Relaxed structures from a DFT study of AlCpCl2 adsorbed on Al/Ir-terminated IrAl(110)

They can include metastable forms and reference structures, such as a clean host or a free molecule. Learned potentials proposed many of the starting structures, and made any amorphous part.

A slab (Al33C5Cl2H5Ir32), relaxed in rev-vdW-DF2 with the first 32 atoms held:
77
Lattice="10.4141 0 0 -3.4714 9.8185 0 0 0 22.5" pbc="T T F"
Ir 0.868 1.227 6
Al 3.471 1.227 6
Ir 6.075 1.227 6
Al 8.678 1.227 6
Al 0 3.682 6
Ir 2.603 3.682 6
Al 5.207 3.682 6
Ir 7.81 3.682 6
Ir -0.868 6.136 6
Al 1.736 6.136 6
Ir 4.339 6.136 6
Al 6.943 6.136 6
Al -1.736 8.591 6
Ir 0.868 8.591 6
Al 3.471 8.591 6
Ir 6.075 8.591 6
Al 0 0 8.126
Ir 2.603 0 8.126
Al 5.207 0 8.126
Ir 7.81 0 8.126
Ir -0.868 2.455 8.126
Al 1.736 2.455 8.126
Ir 4.339 2.455 8.126
Al 6.943 2.455 8.126
Al -1.736 4.909 8.126
Ir 0.868 4.909 8.126
Al 3.471 4.909 8.126
Ir 6.075 4.909 8.126
Ir -2.603 7.364 8.126
Al 0 7.364 8.126
Ir 2.603 7.364 8.126
Al 5.207 7.364 8.126
Ir 0.881 1.222 10.243
Ir 6.087 1.214 10.197
Ir 2.611 3.681 10.186
Ir 7.831 3.668 10.211
Ir 4.346 6.129 10.196
Ir -0.899 6.156 10.212
Ir 0.837 8.623 10.222
Ir 6.093 8.57 10.232
Al 3.484 1.239 10.301
Al 8.685 1.228 10.29
Al 0.013 3.691 10.272
Al 5.211 3.676 10.258
Al 1.744 6.14 10.256
Al 6.935 6.123 10.297
Al -1.74 8.594 10.296
Al 3.463 8.573 10.252
Ir 7.809 0.01 12.325
Ir -0.84 2.473 12.345
Ir 4.361 2.494 12.29
Ir 0.893 4.936 12.263
Ir 6.056 4.862 12.287
Ir 2.605 7.364 12.268
Al 1.785 2.503 12.424
Al 8.669 4.909 12.414
Al 0.066 7.333 12.401
Ir -2.569 7.375 12.42
Ir -0.9 9.785 12.422
Al 5.235 0.03 12.483
Al 6.913 2.431 12.494
Al 5.189 7.346 12.453
Al 6.919 9.814 12.472
Al 3.472 4.926 12.581
C -1.603 7.602 14.434
C -0.813 8.882 14.438
C 1.713 0.162 14.475
C 7.408 7.943 14.513
Al 8.74 0.375 14.559
C -3.158 9.431 14.741
H 1.987 1.107 14.949
Cl 9.354 2.55 14.894
H -1.191 6.7 14.892
H 6.701 7.259 14.992
H 0.152 8.926 14.95
H -3.343 9.607 15.824
Cl 4.299 9.516 16.345

A slab (Al33C5Cl2H5Ir32), relaxed in rev-vdW-DF2 with the first 32 atoms held:
77
Lattice="10.4141 0 0 -3.4714 9.8185 0 0 0 22.5" pbc="T T F"
Ir 0.868 1.227 6
Al 3.471 1.227 6
Ir 6.075 1.227 6
Al 8.678 1.227 6
Al 0 3.682 6
Ir 2.603 3.682 6
Al 5.207 3.682 6
Ir 7.81 3.682 6
Ir -0.868 6.136 6
Al 1.736 6.136 6
Ir 4.339 6.136 6
Al 6.943 6.136 6
Al -1.736 8.591 6
Ir 0.868 8.591 6
Al 3.471 8.591 6
Ir 6.075 8.591 6
Al 0 0 8.126
Ir 2.603 0 8.126
Al 5.207 0 8.126
Ir 7.81 0 8.126
Ir -0.868 2.455 8.126
Al 1.736 2.455 8.126
Ir 4.339 2.455 8.126
Al 6.943 2.455 8.126
Al -1.736 4.909 8.126
Ir 0.868 4.909 8.126
Al 3.471 4.909 8.126
Ir 6.075 4.909 8.126
Ir -2.603 7.364 8.126
Al 0 7.364 8.126
Ir 2.603 7.364 8.126
Al 5.207 7.364 8.126
Ir 0.898 1.198 10.201
Ir 6.059 1.248 10.216
Ir 2.63 3.664 10.215
Ir 7.806 3.687 10.191
Ir -0.863 6.13 10.204
Ir 4.304 6.163 10.215
Ir 0.873 8.58 10.216
Ir 6.075 8.592 10.198
Al 3.485 1.23 10.285
Al 8.694 1.237 10.254
Al -0.005 3.662 10.264
Al 5.216 3.699 10.296
Al 1.725 6.132 10.289
Al 6.94 6.139 10.259
Al -1.745 8.563 10.274
Al 3.476 8.606 10.296
Ir 7.857 0.054 12.269
Ir 9.541 2.434 12.277
Ir 0.858 4.859 12.264
Ir 6.098 4.956 12.276
Ir 7.802 7.333 12.283
Ir -0.831 9.808 12.337
Ir 4.363 2.442 12.367
Al 3.493 4.901 12.42
Ir 2.607 7.346 12.381
Al 1.773 9.787 12.409
Al 1.68 2.412 12.461
Al 6.979 2.505 12.503
Al 8.676 4.879 12.54
Al -0.03 7.348 12.518
Al 5.233 7.402 12.483
Al 0.043 0.001 12.567
Al 3.001 0.383 14.683
C 2.355 7.434 14.679
H 3.319 6.919 14.778
Cl 4.18 2.352 14.918
H 0.922 5.695 14.936
C 1.115 6.76 15.077
C 2.25 8.777 15.185
H 3.063 9.503 15.191
C 0.306 7.654 15.743
C 0.992 8.933 15.806
H -0.686 7.455 16.147
Cl 1.448 0.491 16.167
H 0.808 9.692 16.575
